Relaxed structures: I4/mmm In(001) on Pm-3m LuMg(100)

5 cells of In(001) on 4 of LuMg(100), with [2-10] along [010]; the film is strained by +0.3% and +0.3% in the plane and −0.5% along its normal. The learned potential PET-MAD placed the film on the substrate, for up to three pairs of terminations. DFT then relaxed up to 6 Å on each side of the interface, with the rest of the substrate held and the rest of the film rigid, and the same atoms of each slab alone.

The interface (In25Lu16Mg16), relaxed in r2SCAN+rVV10:
57
Lattice="7.4193 0 0 0 7.4193 0 0 0 38.4" pbc="T T F"
Mg 1.855 1.851 6.929
Mg 5.565 1.851 6.929
Mg 1.855 5.561 6.929
Mg 5.565 5.561 6.929
Lu 0.001 3.709 8.829
Lu 3.711 3.709 8.829
Lu 0.001 7.418 8.829
Lu 3.711 7.418 8.829
Mg 1.857 1.853 10.678
Mg 5.566 1.853 10.678
Mg 1.857 5.562 10.678
Mg 5.566 5.562 10.678
Lu 0 0 12.493
Lu 3.71 0 12.493
Lu 0 3.71 12.493
Lu 3.71 3.71 12.493
Mg 1.855 1.855 14.348
Mg 5.564 1.855 14.348
Mg 1.855 5.564 14.348
Mg 5.564 5.564 14.348
Lu 7.415 0.006 16.186
Lu 0.004 3.701 16.175
Lu 3.708 3.714 16.2
Lu 3.716 7.41 16.168
Mg 1.88 1.817 17.979
Mg 5.543 1.834 17.984
Mg 1.844 5.591 17.974
Mg 5.585 5.567 17.975
Lu 0.024 3.669 19.715
Lu 3.702 3.737 19.827
Lu 3.726 7.376 19.803
Lu 7.409 0.01 19.883
In 1.929 1.869 21.57
In 5.505 1.948 21.552
In 1.766 5.522 21.569
In 5.662 5.451 21.569
In 7.304 0.176 23.327
In 3.657 3.892 23.446
In 1.056 2.677 24.631
In 4.799 1.307 24.683
In 2.365 6.436 24.659
In 6.14 5.171 24.772
In 7.205 0.156 27.206
In 2.753 1.64 27.206
In 5.721 3.124 27.206
In 1.269 4.608 27.206
In 4.237 6.092 27.206
In 4.98 0.893 29.552
In 0.528 2.377 29.552
In 3.496 3.861 29.552
In 6.464 5.345 29.552
In 2.012 6.828 29.552
In 7.206 0.155 31.898
In 2.754 1.639 31.898
In 5.722 3.123 31.898
In 1.27 4.607 31.898
In 4.238 6.09 31.898

The strained slab of I4/mmm In(001) alone (In25), relaxed in r2SCAN+rVV10:
25
Lattice="7.4193 0 0 0 7.4193 0 0 0 22.4" pbc="T T F"
In 7.196 0.145 6.434
In 2.753 1.628 6.433
In 5.717 3.114 6.444
In 1.268 4.597 6.434
In 4.233 6.08 6.436
In 4.971 0.884 8.838
In 0.523 2.368 8.83
In 3.486 3.854 8.835
In 6.457 5.338 8.834
In 2.001 6.823 8.831
In 7.191 0.148 11.198
In 2.739 1.632 11.198
In 5.707 3.116 11.198
In 1.256 4.6 11.198
In 4.223 6.084 11.198
In 4.966 0.885 13.543
In 0.515 2.369 13.543
In 3.482 3.853 13.543
In 6.45 5.337 13.543
In 1.998 6.82 13.543
In 7.192 0.147 15.889
In 2.741 1.631 15.889
In 5.708 3.115 15.889
In 1.257 4.599 15.889
In 4.224 6.083 15.889

The interface (In25Lu16Mg16), relaxed in r2SCAN+rVV10:
57
Lattice="7.4193 0 0 0 7.4193 0 0 0 38.4" pbc="T T F"
Lu 0.003 0.003 7.113
Lu 3.713 0.003 7.113
Lu 0.003 3.712 7.113
Lu 3.713 3.712 7.113
Mg 1.857 1.858 8.937
Mg 5.567 1.858 8.937
Mg 1.857 5.568 8.937
Mg 5.567 5.568 8.937
Lu 3.707 0.002 10.763
Lu 7.417 0.002 10.763
Lu 3.707 3.712 10.763
Lu 7.417 3.712 10.763
Mg 1.855 1.855 12.589
Mg 5.564 1.855 12.589
Mg 1.855 5.564 12.589
Mg 5.564 5.564 12.589
Lu 0 0 14.444
Lu 3.71 0 14.444
Lu 0 3.71 14.444
Lu 3.71 3.71 14.444
Mg 1.867 1.84 16.262
Mg 5.543 1.873 16.271
Mg 5.582 5.548 16.258
Mg 1.83 5.585 16.268
Lu 0.021 3.684 18.049
Lu 3.678 3.751 18.044
Lu 3.729 7.392 18.049
Lu 7.383 0.028 18.053
Mg 1.948 1.778 19.959
Mg 5.443 1.961 19.997
Mg 5.658 5.463 19.971
Mg 1.741 5.662 20.017
In 7.324 0.143 21.498
In 0.08 3.592 21.528
In 3.585 3.802 21.525
In 3.83 7.298 21.492
In 5.343 1.925 23.399
In 1.782 5.671 23.377
In 6.57 4.489 24.527
In 0.429 0.726 24.63
In 2.652 2.975 24.582
In 4.321 6.733 24.71
In 2.136 0.26 27.241
In 5.103 1.744 27.241
In 0.652 3.228 27.241
In 3.619 4.712 27.241
In 6.587 6.196 27.241
In 7.33 0.997 29.587
In 2.879 2.481 29.587
In 5.846 3.965 29.587
In 1.395 5.449 29.587
In 4.362 6.932 29.587
In 2.137 0.259 31.933
In 5.105 1.743 31.933
In 0.653 3.227 31.933
In 3.621 4.711 31.933
In 6.588 6.195 31.933
